Tetragonal Zr2Sc2Co3Ga from first principles

This crystal was built from Sc4Co3Ga (P4/mmm; itself a constructed crystal) by making a 2 + 2 superlattice of Sc and Zr (001) planes (on the ordered crystal's own axes).

How was it computed?
The geometry is from PBEsol (VASP, 450 eV cutoff) under symmetry constraints. Values from the machine-learned potential MACE-MPA-0 follow a separate relaxation.

Computing times, on virtual CPUs of a shared Intel Xeon server
Method | k-points | One run
PBEsol (VASP) | 11×11×3 | not given
r2SCAN (GPAW) | 11×11×3 | 9.6 min on 8 CPUs
MACE-MPA-0 | n/a | under 1 s on 1 CPU
PBEsol+DMFT (w2dynamics) | 12×12×4 | not given
One run is the wall time to compute the 8-atom cell from scratch, at fixed geometry with those k-points, plus any analysis of its bands, orbitals and charges, which differs between methods. DMFT's k-points and times are for primitive cells, which can have fewer atoms, and one run covers its bands and all the iterations of its loop.

The anisotropy is the energy with the spins across an axis, as a mean over such directions, less that with them along it. Here that axis is the crystal's main axis of symmetry. It is the spin-orbit part alone, with no dipolar or shape energy, for a perfectly ordered crystal at 0 K, from the magnetic force theorem on a finer k-mesh than the one listed (in the first method, 21×21×5). In tests on 17 metals, PBEsol gave the measured sign for 16, but came within a factor of two for only 10. The spins were started parallel, and another order may lie lower.

Where are the atoms?
The crystal is tetragonal (P4mm). Its primitive cell in POSCAR format:
Zr2Sc2Co3Ga
1.0
3.1297 0 0
0 3.1297 0
0 0 12.9801
Zr Sc Co Ga
2 2 3 1
Direct
0 0 0.1164
0 0 0.3622
0 0 0.8773
0 0 0.6459
0.5 0.5 0.0013
0.5 0.5 0.2347
0.5 0.5 0.7573
0.5 0.5 0.5049

What does the calculation predict?
Method | Formation energy (eV/atom) | Spin moment per atom (μB) | Volume per atom (Å³) | Magnetocrystalline anisotropy (positive for an easy axis), in meV/atom
PBEsol | −0.412 | 0.21 | 15.89 | −0.001
MACE-MPA-0 | −0.383 | n/a | 16.67 | n/a

It has no band gap in PBEsol. LDA in the program GPAW has no result, as it didn't converge within the allowed steps. Dynamical mean-field theory (PBEsol+DMFT in w2dynamics; U = 7.3 eV and J = 0.88 eV on Co d) describes the paramagnet at 600 K. Such results depend on U and J. The paramagnet is a Fermi liquid. It has a mass enhancement of 1.7 and no large unscreened d moment.

What is known of its stability?
At 0 K, MACE-MPA-0 finds no imaginary vibration in a supercell of 32 atoms.